Relaxed structures from a DFT study of Pt at the (10-12)[1-210] symmetric tilt grain boundary in hcp Ru

They can include metastable forms and reference structures, such as a clean host or a free molecule. Learned potentials proposed many of the starting structures, and made any amorphous part.

A periodic cell (PtRu95), relaxed in r2SCAN:
96
Lattice="10.8164 0 0 -5.4082 9.3673 0 0 0 12.787" pbc="T T T"
Pt -0.002 1.56 1.064
Ru 2.719 1.558 1.064
Ru 5.406 1.56 1.064
Ru 8.094 1.558 1.064
Ru -1.36 3.918 1.064
Ru 1.356 3.918 1.065
Ru 4.056 3.903 1.064
Ru 6.758 3.903 1.064
Ru -2.705 6.245 1.064
Ru -0.002 6.245 1.064
Ru 2.701 6.245 1.064
Ru 5.406 6.244 1.064
Ru -4.047 8.573 1.064
Ru -1.353 8.586 1.064
Ru 1.35 8.586 1.064
Ru 4.043 8.573 1.064
Ru 1.361 0.774 3.223
Ru 4.057 0.781 3.197
Ru 6.755 0.781 3.198
Ru 9.451 0.775 3.222
Ru -0.002 3.135 3.222
Ru 2.704 3.124 3.196
Ru 5.406 3.123 3.197
Ru 8.108 3.123 3.196
Ru -1.357 5.466 3.197
Ru 1.352 5.466 3.197
Ru 4.054 5.464 3.197
Ru 6.757 5.464 3.197
Ru -2.706 7.803 3.197
Ru -0.003 7.806 3.196
Ru 2.701 7.803 3.197
Ru 5.405 7.804 3.196
Ru -0.002 1.56 5.333
Ru 2.705 1.559 5.327
Ru 5.406 1.561 5.327
Ru 8.108 1.559 5.327
Ru -1.354 3.905 5.327
Ru 1.35 3.905 5.327
Ru 4.053 3.902 5.327
Ru 6.759 3.902 5.327
Ru -2.706 6.244 5.327
Ru -0.002 6.244 5.326
Ru 2.702 6.244 5.327
Ru 5.406 6.245 5.327
Ru -4.056 8.584 5.327
Ru -1.354 8.585 5.326
Ru 1.349 8.585 5.326
Ru 4.052 8.585 5.327
Ru 1.351 0.78 7.458
Ru 4.054 0.78 7.458
Ru 6.758 0.78 7.458
Ru 9.461 0.78 7.458
Ru -0.002 3.123 7.458
Ru 2.703 3.123 7.458
Ru 5.406 3.123 7.458
Ru 8.109 3.123 7.458
Ru -1.355 5.464 7.458
Ru 1.35 5.464 7.458
Ru 4.054 5.464 7.458
Ru 6.757 5.464 7.458
Ru -2.707 7.806 7.458
Ru -0.002 7.806 7.458
Ru 2.702 7.806 7.458
Ru 5.406 7.805 7.458
Ru -0.002 1.56 9.582
Ru 2.705 1.559 9.588
Ru 5.406 1.561 9.588
Ru 8.108 1.56 9.589
Ru -1.354 3.905 9.588
Ru 1.35 3.905 9.588
Ru 4.053 3.902 9.589
Ru 6.759 3.902 9.589
Ru -2.706 6.244 9.588
Ru -0.002 6.245 9.59
Ru 2.702 6.244 9.588
Ru 5.406 6.245 9.589
Ru -4.055 8.585 9.589
Ru -1.353 8.585 9.59
Ru 1.35 8.585 9.59
Ru 4.052 8.585 9.589
Ru 1.361 0.775 11.693
Ru 4.057 0.781 11.718
Ru 6.755 0.781 11.718
Ru 9.451 0.774 11.693
Ru -0.002 3.135 11.693
Ru 2.704 3.124 11.719
Ru 5.406 3.123 11.718
Ru 8.108 3.124 11.719
Ru -1.356 5.466 11.718
Ru 1.352 5.466 11.718
Ru 4.054 5.464 11.718
Ru 6.757 5.464 11.718
Ru -2.705 7.803 11.718
Ru -0.002 7.806 11.719
Ru 2.701 7.803 11.718
Ru 5.406 7.804 11.719

A periodic cell (PtRu96), relaxed in r2SCAN:
97
Lattice="10.8164 0 0 -5.4082 9.3673 0 0 0 12.787" pbc="T T T"
Ru 2.79 1.511 1.105
Ru 5.472 1.485 1.078
Ru 8.18 1.5 1.073
Ru 0.053 1.561 1.112
Ru -1.257 3.829 1.097
Ru 1.426 3.841 1.073
Ru 6.821 3.816 1.091
Ru 4.134 3.858 1.067
Ru 0.071 6.166 1.099
Ru 2.799 6.19 1.077
Ru 5.486 6.187 1.075
Ru -1.252 8.545 1.123
Ru 1.436 8.538 1.127
Ru 4.101 8.525 1.096
Ru -2.579 5.977 1.237
Ru -4.201 8.754 1.403
Ru 4.128 0.73 3.21
Ru 6.835 0.736 3.202
Ru 9.528 0.736 3.221
Ru 0.071 3.08 3.229
Ru 2.787 3.087 3.205
Ru 5.472 3.068 3.197
Ru 8.185 3.058 3.207
Ru 1.439 5.408 3.203
Ru 4.139 5.417 3.208
Ru 6.807 5.388 3.241
Ru -2.634 7.743 3.22
Ru 0.065 7.748 3.211
Ru 2.776 7.748 3.216
Ru 1.434 0.832 3.316
Ru -1.242 5.393 3.263
Ru 5.422 7.72 3.278
Ru 2.776 1.545 5.327
Ru 5.503 1.524 5.309
Ru 8.189 1.509 5.333
Ru -1.276 3.834 5.337
Ru 6.836 3.834 5.33
Ru 1.431 3.861 5.338
Ru 4.128 3.861 5.328
Ru -2.628 6.184 5.334
Ru 0.088 6.188 5.319
Ru 2.78 6.189 5.335
Ru 5.473 6.191 5.346
Ru -3.981 8.534 5.337
Ru -1.274 8.534 5.331
Ru 1.441 8.543 5.317
Ru 0.059 1.522 5.355
Ru 4.123 8.544 5.351
Ru 4.12 0.853 7.337
Ru 6.845 0.736 7.447
Ru 5.487 3.082 7.439
Ru -1.248 5.388 7.427
Ru 6.8 5.393 7.404
Ru -2.625 7.743 7.441
Ru 0.148 7.713 7.38
Ru 1.436 0.731 7.452
Ru 9.538 0.736 7.47
Ru 0.085 3.068 7.468
Ru 2.776 3.088 7.46
Ru 8.19 3.057 7.461
Ru 1.419 5.415 7.46
Ru 4.123 5.411 7.465
Ru 5.497 7.745 7.459
Ru 2.79 7.751 7.453
Ru -1.035 8.782 9.228
Ru -2.683 5.969 9.43
Ru -3.998 8.537 9.526
Ru 4.132 8.536 9.549
Ru 0.086 1.493 9.567
Ru 2.793 1.514 9.564
Ru 8.192 1.5 9.596
Ru 5.507 1.564 9.588
Ru -1.264 3.816 9.575
Ru 4.136 3.84 9.595
Ru 6.814 3.823 9.578
Ru 1.427 3.859 9.603
Ru 0.08 6.183 9.595
Ru 2.761 6.19 9.593
Ru 5.492 6.168 9.574
Ru 1.462 8.524 9.575
Ru -1.923 7.618 10.881
Ru 5.326 7.736 11.628
Pt 1.421 0.724 11.735
Ru 4.147 0.739 11.74
Ru 6.829 0.7 11.737
Ru 9.528 0.705 11.72
Ru 5.48 3.04 11.737
Ru 0.064 3.067 11.72
Ru 2.79 3.055 11.728
Ru 8.188 3.071 11.729
Ru 6.819 5.304 11.707
Ru 1.437 5.396 11.741
Ru 4.124 5.394 11.716
Ru 2.783 7.769 11.727
Ru -1.26 5.298 11.753
Ru 0.247 7.736 11.847
Ru -3.266 7.607 12.509

A periodic cell (Ru96), relaxed in r2SCAN:
96
Lattice="10.8164 0 0 -5.4082 9.3673 0 0 0 12.787" pbc="T T T"
Ru 0.091 1.478 1.071
Ru 2.796 1.478 1.071
Ru 5.5 1.478 1.071
Ru 8.204 1.478 1.071
Ru -1.261 3.82 1.071
Ru 1.444 3.82 1.071
Ru 4.148 3.82 1.071
Ru 6.852 3.82 1.071
Ru -2.613 6.161 1.071
Ru 0.092 6.161 1.071
Ru 2.796 6.162 1.071
Ru 5.5 6.161 1.071
Ru -3.965 8.503 1.071
Ru -1.26 8.503 1.071
Ru 1.443 8.503 1.071
Ru 4.148 8.503 1.071
Ru 1.443 0.698 3.202
Ru 4.147 0.698 3.202
Ru 6.852 0.698 3.202
Ru 9.556 0.698 3.202
Ru 0.091 3.039 3.202
Ru 2.795 3.04 3.202
Ru 5.499 3.039 3.202
Ru 8.204 3.04 3.202
Ru -1.261 5.381 3.202
Ru 1.443 5.381 3.202
Ru 4.147 5.381 3.202
Ru 6.851 5.381 3.202
Ru -2.613 7.723 3.202
Ru 0.091 7.723 3.202
Ru 2.795 7.723 3.202
Ru 5.5 7.723 3.202
Ru 0.091 1.478 5.333
Ru 2.796 1.478 5.333
Ru 5.5 1.478 5.333
Ru 8.204 1.478 5.333
Ru -1.261 3.82 5.333
Ru 1.444 3.819 5.333
Ru 4.148 3.82 5.333
Ru 6.852 3.819 5.333
Ru -2.613 6.161 5.333
Ru 0.092 6.161 5.333
Ru 2.796 6.162 5.333
Ru 5.5 6.161 5.333
Ru -3.965 8.503 5.333
Ru -1.261 8.503 5.333
Ru 1.444 8.503 5.333
Ru 4.148 8.503 5.333
Ru 1.443 0.698 7.464
Ru 4.147 0.698 7.464
Ru 6.851 0.698 7.464
Ru 9.556 0.698 7.464
Ru 0.091 3.039 7.464
Ru 2.795 3.04 7.464
Ru 5.499 3.039 7.464
Ru 8.204 3.04 7.464
Ru -1.261 5.381 7.464
Ru 1.443 5.381 7.464
Ru 4.147 5.381 7.464
Ru 6.851 5.381 7.464
Ru -2.613 7.723 7.464
Ru 0.091 7.723 7.464
Ru 2.795 7.723 7.464
Ru 5.499 7.723 7.464
Ru 0.091 1.478 9.595
Ru 2.796 1.478 9.596
Ru 5.5 1.478 9.595
Ru 8.204 1.478 9.595
Ru -1.261 3.82 9.595
Ru 1.444 3.82 9.595
Ru 4.148 3.82 9.595
Ru 6.852 3.82 9.595
Ru -2.613 6.161 9.595
Ru 0.092 6.161 9.595
Ru 2.796 6.162 9.595
Ru 5.5 6.161 9.595
Ru -3.965 8.503 9.595
Ru -1.261 8.503 9.595
Ru 1.444 8.503 9.595
Ru 4.148 8.503 9.595
Ru 1.443 0.698 11.726
Ru 4.147 0.698 11.726
Ru 6.851 0.698 11.726
Ru 9.556 0.698 11.726
Ru 0.091 3.04 11.726
Ru 2.795 3.039 11.726
Ru 5.499 3.04 11.726
Ru 8.204 3.04 11.726
Ru -1.261 5.382 11.726
Ru 1.443 5.381 11.726
Ru 4.147 5.381 11.726
Ru 6.851 5.381 11.726
Ru -2.613 7.723 11.726
Ru 0.091 7.723 11.726
Ru 2.795 7.723 11.726
Ru 5.499 7.723 11.726

A periodic cell (PtRu127), relaxed in r2SCAN with the first 24 atoms held:
128
Lattice="5.4082 6.3328 0 -5.4082 6.3328 0 0 0 25.3881" pbc="T T T"
Ru 0 1.257 0
Ru -2.704 3.847 0
Ru 0 3.847 0
Ru 2.704 3.847 0
Ru -2.704 7.59 0
Ru 0 7.59 0
Ru 2.704 7.59 0
Ru 0 10.18 0
Ru -4.056 5.699 1.309
Ru -1.352 5.699 1.309
Ru 1.352 5.699 1.309
Ru 4.056 5.699 1.309
Ru -1.352 2.967 1.952
Ru 1.352 2.968 1.952
Ru -1.352 9.3 1.952
Ru 1.352 9.3 1.952
Ru -1.352 2.967 23.436
Ru 1.352 2.968 23.436
Ru -1.352 9.3 23.436
Ru 1.352 9.3 23.436
Ru -4.056 5.699 24.079
Ru -1.352 5.699 24.079
Ru 1.352 5.699 24.079
Ru 4.056 5.699 24.079
Ru 0 0.971 2.918
Ru -2.704 7.303 2.921
Ru 0 7.303 2.918
Ru 2.704 7.304 2.917
Ru -2.704 4.724 3.443
Ru 0.001 4.723 3.442
Ru 2.705 4.723 3.443
Ru 0 11.056 3.442
Ru -1.353 2.734 4.527
Ru 1.351 2.732 4.53
Ru -1.352 9.065 4.53
Ru 1.352 9.067 4.527
Ru -4.056 6.477 5.022
Ru -1.351 6.477 5.022
Ru 1.353 6.475 5.021
Ru 4.057 6.475 5.021
Ru -2.703 4.46 6.074
Ru 0 4.462 6.072
Ru 2.705 4.461 6.072
Ru 0.002 10.795 6.072
Ru 0.001 1.861 6.618
Ru -2.703 8.195 6.616
Ru 0.001 8.193 6.618
Ru 2.705 8.196 6.614
Ru -4.056 6.183 7.666
Ru -1.351 6.182 7.666
Ru 1.354 6.184 7.662
Ru 4.056 6.184 7.661
Ru -1.35 3.594 8.159
Ru 1.354 3.594 8.157
Ru -1.349 9.926 8.157
Ru 1.354 9.927 8.159
Ru -2.703 7.931 9.247
Ru 2.705 7.933 9.24
Ru 0.006 1.602 9.252
Ru -0.004 7.935 9.251
Ru -2.703 5.349 9.775
Ru 0.003 5.352 9.771
Ru 2.705 5.361 9.751
Ru -0.001 11.685 9.771
Ru 1.355 3.349 10.734
Ru -1.349 3.36 10.74
Ru -1.354 9.682 10.734
Ru 1.351 9.692 10.74
Ru -4.057 6.956 11.383
Ru -1.346 6.957 11.382
Ru 1.344 6.993 11.361
Ru 4.069 6.993 11.362
Ru 0.005 2.484 12.694
Pt 2.706 5.038 12.692
Ru -2.701 5.071 12.692
Ru -0.017 5.071 12.691
Ru -2.702 8.774 12.694
Ru 0.001 8.817 12.694
Ru 2.706 8.819 12.694
Ru 0.022 11.403 12.691
Ru -4.058 6.955 14.004
Ru -1.347 6.955 14.005
Ru 1.343 6.991 14.026
Ru 4.069 6.992 14.026
Ru -1.349 3.361 14.648
Ru 1.352 9.694 14.648
Ru 1.357 3.35 14.654
Ru -1.353 9.683 14.654
Ru -2.702 5.349 15.616
Ru 0.004 5.353 15.619
Ru 2.706 5.362 15.639
Ru -0.001 11.685 15.619
Ru 0.006 1.603 16.134
Ru -2.703 7.932 16.139
Ru -0.004 7.936 16.134
Ru 2.705 7.934 16.146
Ru -1.351 3.593 17.229
Ru 1.352 3.594 17.231
Ru -1.35 9.927 17.231
Ru 1.353 9.926 17.229
Ru -4.055 6.185 17.722
Ru -1.35 6.184 17.722
Ru 1.355 6.186 17.727
Ru 4.056 6.186 17.727
Ru 0.002 1.861 18.771
Ru -2.703 8.195 18.773
Ru 0.002 8.194 18.771
Ru 2.705 8.196 18.774
Ru -2.704 4.461 19.312
Ru 0 4.463 19.315
Ru 2.705 4.461 19.314
Ru 0.001 10.795 19.315
Ru -4.056 6.476 20.366
Ru -1.351 6.475 20.366
Ru 1.353 6.474 20.367
Ru 4.057 6.474 20.367
Ru -1.351 2.735 20.861
Ru 1.353 2.733 20.858
Ru -1.35 9.066 20.858
Ru 1.354 9.068 20.86
Ru -2.703 4.723 21.946
Ru 0.001 4.724 21.947
Ru 2.705 4.723 21.946
Ru 0.001 11.057 21.947
Ru 0 0.971 22.468
Ru -2.704 7.303 22.466
Ru 0 7.304 22.468
Ru 2.704 7.305 22.469

A periodic cell (PtRu127), relaxed in r2SCAN with the first 24 atoms held:
128
Lattice="5.4082 6.3328 0 -5.4082 6.3328 0 0 0 25.3881" pbc="T T T"
Ru 0 1.257 0
Ru -2.704 3.847 0
Ru 0 3.847 0
Ru 2.704 3.847 0
Ru -2.704 7.59 0
Ru 0 7.59 0
Ru 2.704 7.59 0
Ru 0 10.18 0
Ru -4.056 5.699 1.309
Ru -1.352 5.699 1.309
Ru 1.352 5.699 1.309
Ru 4.056 5.699 1.309
Ru -1.352 2.967 1.952
Ru 1.352 2.968 1.952
Ru -1.352 9.3 1.952
Ru 1.352 9.3 1.952
Ru -1.352 2.967 23.436
Ru 1.352 2.968 23.436
Ru -1.352 9.3 23.436
Ru 1.352 9.3 23.436
Ru -4.056 5.699 24.079
Ru -1.352 5.699 24.079
Ru 1.352 5.699 24.079
Ru 4.056 5.699 24.079
Ru 0 0.973 2.917
Ru -2.704 7.305 2.917
Ru 0 7.305 2.917
Ru 2.705 7.305 2.917
Ru -2.704 4.725 3.442
Ru 0.001 4.725 3.441
Ru 2.705 4.726 3.441
Ru 0 11.059 3.442
Ru -1.352 2.735 4.529
Ru 1.353 2.735 4.53
Ru -1.352 9.068 4.529
Ru 1.351 9.068 4.53
Ru -4.057 6.479 5.02
Ru -1.351 6.479 5.023
Ru 1.354 6.479 5.02
Ru 4.057 6.478 5.022
Ru -2.703 4.465 6.072
Ru 0.001 4.465 6.072
Ru 2.704 4.463 6.073
Ru 0.002 10.796 6.073
Ru 0.001 1.865 6.617
Ru -2.703 8.194 6.614
Ru 0.002 8.194 6.614
Ru 2.706 8.198 6.617
Ru -4.058 6.186 7.662
Ru -1.351 6.186 7.659
Ru 1.356 6.186 7.662
Ru 4.058 6.186 7.667
Ru -1.35 3.592 8.161
Ru 1.349 3.6 8.168
Ru -1.35 9.932 8.159
Ru 1.359 9.933 8.168
Ru -2.709 7.949 9.231
Ru 0.008 7.949 9.231
Ru -0.001 1.604 9.253
Ru 2.708 7.937 9.253
Ru -2.719 5.346 9.745
Ru 0.018 5.346 9.745
Ru 2.704 5.355 9.769
Ru 0.004 11.689 9.769
Ru -1.351 3.369 10.743
Ru 1.35 3.36 10.747
Ru -1.351 9.711 10.735
Ru 1.356 9.693 10.747
Ru -4.068 6.947 11.388
Pt -1.349 6.941 11.377
Ru 1.369 6.947 11.388
Ru 4.059 6.947 11.393
Ru 0 2.461 12.694
Ru 2.707 5.066 12.705
Ru -2.704 8.814 12.7
Ru 0.006 8.815 12.7
Ru 2.71 8.794 12.694
Ru 0.004 11.399 12.705
Ru -2.709 5.021 12.756
Ru 0.011 5.022 12.755
Ru -4.055 6.959 14.013
Ru 1.356 6.959 14.013
Ru 4.058 6.957 14.014
Ru -1.35 6.99 14.053
Ru -1.35 3.348 14.647
Ru 1.348 3.359 14.64
Ru 1.36 9.692 14.64
Ru -1.35 9.683 14.655
Ru -2.702 5.346 15.619
Ru 0.002 5.346 15.619
Ru 2.704 5.349 15.619
Ru 0.004 11.681 15.619
Ru 0.004 1.595 16.142
Ru 2.703 7.927 16.142
Ru -2.7 7.926 16.15
Ru -0.001 7.926 16.151
Ru -1.351 3.587 17.227
Ru 1.353 3.589 17.222
Ru -1.351 9.922 17.231
Ru 1.354 9.922 17.222
Ru -4.055 6.182 17.724
Ru -1.351 6.18 17.724
Ru 1.354 6.183 17.724
Ru 4.058 6.18 17.72
Ru 0.002 1.861 18.774
Ru -2.704 8.193 18.776
Ru 0.002 8.193 18.776
Ru 2.705 8.194 18.774
Ru -2.704 4.459 19.313
Ru 0.001 4.46 19.313
Ru 2.705 4.46 19.315
Ru 0 10.793 19.315
Ru -4.054 6.471 20.365
Ru -1.351 6.472 20.366
Ru 1.352 6.471 20.365
Ru 4.057 6.474 20.366
Ru -1.351 2.731 20.857
Ru 1.353 2.731 20.858
Ru -1.351 9.065 20.859
Ru 1.353 9.064 20.858
Ru -2.704 4.723 21.946
Ru 0.001 4.723 21.946
Ru 2.705 4.722 21.946
Ru 0.001 11.055 21.946
Ru 0 0.971 22.468
Ru -2.704 7.304 22.468
Ru 0 7.304 22.468
Ru 2.705 7.304 22.468

A periodic cell (PtRu127), relaxed in r2SCAN with the first 24 atoms held:
128
Lattice="5.4082 6.3328 0 -5.4082 6.3328 0 0 0 25.3881" pbc="T T T"
Ru 0 1.257 0
Ru -2.704 3.847 0
Ru 0 3.847 0
Ru 2.704 3.847 0
Ru -2.704 7.59 0
Ru 0 7.59 0
Ru 2.704 7.59 0
Ru 0 10.18 0
Ru -4.056 5.699 1.309
Ru -1.352 5.699 1.309
Ru 1.352 5.699 1.309
Ru 4.056 5.699 1.309
Ru -1.352 2.967 1.952
Ru 1.352 2.968 1.952
Ru -1.352 9.3 1.952
Ru 1.352 9.3 1.952
Ru -1.352 2.967 23.436
Ru 1.352 2.968 23.436
Ru -1.352 9.3 23.436
Ru 1.352 9.3 23.436
Ru -4.056 5.699 24.079
Ru -1.352 5.699 24.079
Ru 1.352 5.699 24.079
Ru 4.056 5.699 24.079
Ru 0 0.971 2.918
Ru -2.704 7.306 2.916
Ru 0.001 7.303 2.918
Ru 2.704 7.303 2.919
Ru -2.704 4.722 3.446
Ru -0.001 4.724 3.442
Ru 2.705 4.724 3.445
Ru 0.002 11.056 3.442
Ru -1.351 2.732 4.529
Ru 1.352 2.734 4.529
Ru -1.353 9.066 4.528
Ru 1.351 9.065 4.529
Ru -4.055 6.476 5.022
Ru -1.352 6.477 5.022
Ru 1.351 6.472 5.018
Ru 4.059 6.472 5.018
Ru -2.703 4.46 6.075
Ru -0.001 4.46 6.072
Ru 2.705 4.461 6.071
Ru 0.002 10.793 6.072
Ru 0.006 1.867 6.619
Ru -2.703 8.195 6.616
Ru -0.004 8.2 6.619
Ru 2.705 8.195 6.615
Ru 1.34 6.201 7.641
Ru 4.071 6.201 7.641
Ru -4.052 6.184 7.668
Ru -1.353 6.184 7.668
Ru -1.349 3.597 8.166
Ru 1.342 3.585 8.155
Ru -1.337 9.918 8.155
Ru 1.353 9.93 8.165
Ru -2.703 7.93 9.249
Ru 2.706 7.954 9.234
Ru 0.002 1.594 9.251
Ru 0.001 7.926 9.25
Ru -0.012 5.345 9.778
Pt 2.705 5.341 9.775
Ru -2.703 5.35 9.775
Ru 0.015 11.678 9.778
Ru -1.354 3.355 10.75
Ru 1.356 9.687 10.75
Ru 1.335 3.328 10.757
Ru -1.333 9.661 10.757
Ru -4.054 6.964 11.385
Ru -1.349 6.965 11.385
Ru 1.346 6.974 11.402
Ru 4.067 6.973 11.402
Ru -0.002 2.473 12.704
Ru -2.701 5.067 12.695
Ru 0.005 5.064 12.694
Ru -2.701 8.812 12.709
Ru 0.008 8.806 12.704
Ru 2.707 8.81 12.704
Ru 0.002 11.397 12.694
Ru 2.708 5.071 12.768
Ru -4.053 6.955 14.009
Ru -1.351 6.955 14.01
Ru 1.349 6.961 14.016
Ru 4.063 6.961 14.016
Ru -1.351 3.36 14.655
Ru 1.352 3.357 14.657
Ru -1.348 9.689 14.657
Ru 1.354 9.693 14.655
Ru 2.706 5.349 15.612
Ru -2.702 5.356 15.623
Ru 0.001 5.354 15.624
Ru 0.002 11.687 15.623
Ru 0.001 1.6 16.144
Ru -2.703 7.934 16.144
Ru 0.002 7.933 16.144
Ru 2.705 7.936 16.145
Ru -1.351 3.593 17.232
Ru 1.353 3.592 17.231
Ru -1.351 9.924 17.231
Ru 1.353 9.926 17.232
Ru -4.055 6.185 17.725
Ru -1.351 6.185 17.725
Ru 1.354 6.184 17.724
Ru 4.057 6.184 17.724
Ru 0.002 1.863 18.776
Ru -2.703 8.196 18.775
Ru 0.001 8.196 18.776
Ru 2.705 8.194 18.774
Ru -2.704 4.463 19.316
Ru 0.001 4.462 19.315
Ru 2.705 4.464 19.316
Ru 0 10.795 19.315
Ru -4.056 6.474 20.367
Ru -1.351 6.474 20.367
Ru 1.353 6.474 20.367
Ru 4.057 6.474 20.367
Ru -1.351 2.733 20.859
Ru 1.353 2.733 20.86
Ru -1.351 9.066 20.86
Ru 1.353 9.066 20.859
Ru -2.704 4.723 21.947
Ru 0.001 4.724 21.948
Ru 2.705 4.724 21.947
Ru 0.001 11.057 21.948
Ru 0.001 0.972 22.469
Ru -2.704 7.305 22.469
Ru 0 7.304 22.469
Ru 2.704 7.304 22.469

A periodic cell (PtRu127), relaxed in r2SCAN with the first 24 atoms held:
128
Lattice="5.4082 6.3328 0 -5.4082 6.3328 0 0 0 25.3881" pbc="T T T"
Ru 0 1.257 0
Ru -2.704 3.847 0
Ru 0 3.847 0
Ru 2.704 3.847 0
Ru -2.704 7.59 0
Ru 0 7.59 0
Ru 2.704 7.59 0
Ru 0 10.18 0
Ru -4.056 5.699 1.309
Ru -1.352 5.699 1.309
Ru 1.352 5.699 1.309
Ru 4.056 5.699 1.309
Ru -1.352 2.967 1.952
Ru 1.352 2.968 1.952
Ru -1.352 9.3 1.952
Ru 1.352 9.3 1.952
Ru -1.352 2.967 23.436
Ru 1.352 2.968 23.436
Ru -1.352 9.3 23.436
Ru 1.352 9.3 23.436
Ru -4.056 5.699 24.079
Ru -1.352 5.699 24.079
Ru 1.352 5.699 24.079
Ru 4.056 5.699 24.079
Ru 0 0.973 2.916
Ru -2.704 7.304 2.92
Ru 0.001 7.306 2.916
Ru 2.705 7.304 2.92
Ru -2.704 4.724 3.442
Ru 0 4.724 3.448
Ru 2.705 4.724 3.444
Ru 0.001 11.056 3.447
Ru -1.352 2.735 4.529
Ru 1.353 2.733 4.525
Ru -1.354 9.066 4.525
Ru 1.352 9.068 4.529
Ru -4.057 6.478 5.02
Ru -1.35 6.478 5.02
Ru 1.352 6.48 5.022
Ru 4.058 6.48 5.023
Ru -2.703 4.464 6.075
Ru -0.007 4.471 6.08
Ru 2.705 4.466 6.072
Ru 0.009 10.805 6.08
Ru 0.001 1.866 6.619
Ru -2.703 8.213 6.589
Ru 0.001 8.199 6.618
Ru 2.705 8.198 6.617
Ru -4.057 6.172 7.662
Ru -1.349 6.171 7.662
Ru 1.352 6.189 7.67
Ru 4.059 6.189 7.67
Ru -1.352 3.591 8.164
Ru 1.347 3.619 8.15
Ru 1.356 9.924 8.164
Ru -1.343 9.951 8.15
Ru -0.012 1.607 9.255
Pt -2.703 7.927 9.26
Ru 0.015 7.94 9.255
Ru 2.706 7.936 9.254
Ru -2.703 5.325 9.8
Ru 0.001 5.361 9.775
Ru 2.705 5.36 9.771
Ru 0.003 11.694 9.775
Ru -1.346 3.353 10.746
Ru 1.348 9.685 10.746
Ru 1.339 3.384 10.754
Ru -1.337 9.718 10.755
Ru -4.062 6.93 11.42
Ru -1.341 6.93 11.419
Ru 1.355 6.953 11.391
Ru 4.058 6.954 11.391
Ru 0.005 2.469 12.7
Ru -2.701 5.056 12.716
Ru 0.01 5.056 12.69
Ru 2.708 5.06 12.713
Ru -2.701 8.806 12.689
Ru 0.001 8.802 12.7
Ru 2.707 8.804 12.697
Ru -0.003 11.389 12.69
Ru -4.055 6.952 14.018
Ru -1.349 6.953 14.018
Ru 1.354 6.954 14.011
Ru 4.058 6.954 14.011
Ru -1.35 3.349 14.65
Ru 1.357 3.348 14.649
Ru -1.353 9.68 14.649
Ru 1.354 9.681 14.65
Ru -2.702 5.345 15.621
Ru 0.003 5.344 15.619
Ru 2.706 5.345 15.618
Ru 0.001 11.677 15.619
Ru 0.002 1.593 16.141
Ru -2.703 7.925 16.14
Ru 0.002 7.926 16.141
Ru 2.706 7.928 16.141
Ru -1.351 3.586 17.229
Ru 1.353 3.587 17.23
Ru -1.351 9.92 17.23
Ru 1.353 9.919 17.23
Ru -4.055 6.179 17.723
Ru -1.35 6.179 17.723
Ru 1.354 6.179 17.723
Ru 4.058 6.179 17.723
Ru 0.002 1.858 18.773
Ru -2.703 8.19 18.773
Ru 0.001 8.19 18.773
Ru 2.706 8.19 18.773
Ru -2.703 4.458 19.314
Ru 0.001 4.458 19.314
Ru 2.705 4.458 19.314
Ru 0.001 10.79 19.314
Ru -4.055 6.47 20.365
Ru -1.351 6.47 20.365
Ru 1.353 6.47 20.365
Ru 4.057 6.47 20.365
Ru -1.351 2.73 20.859
Ru 1.353 2.73 20.858
Ru -1.351 9.063 20.859
Ru 1.354 9.063 20.859
Ru -2.703 4.722 21.947
Ru 0.001 4.722 21.947
Ru 2.705 4.722 21.947
Ru 0.001 11.055 21.947
Ru 0 0.97 22.467
Ru -2.704 7.303 22.468
Ru 0.001 7.303 22.467
Ru 2.704 7.303 22.468
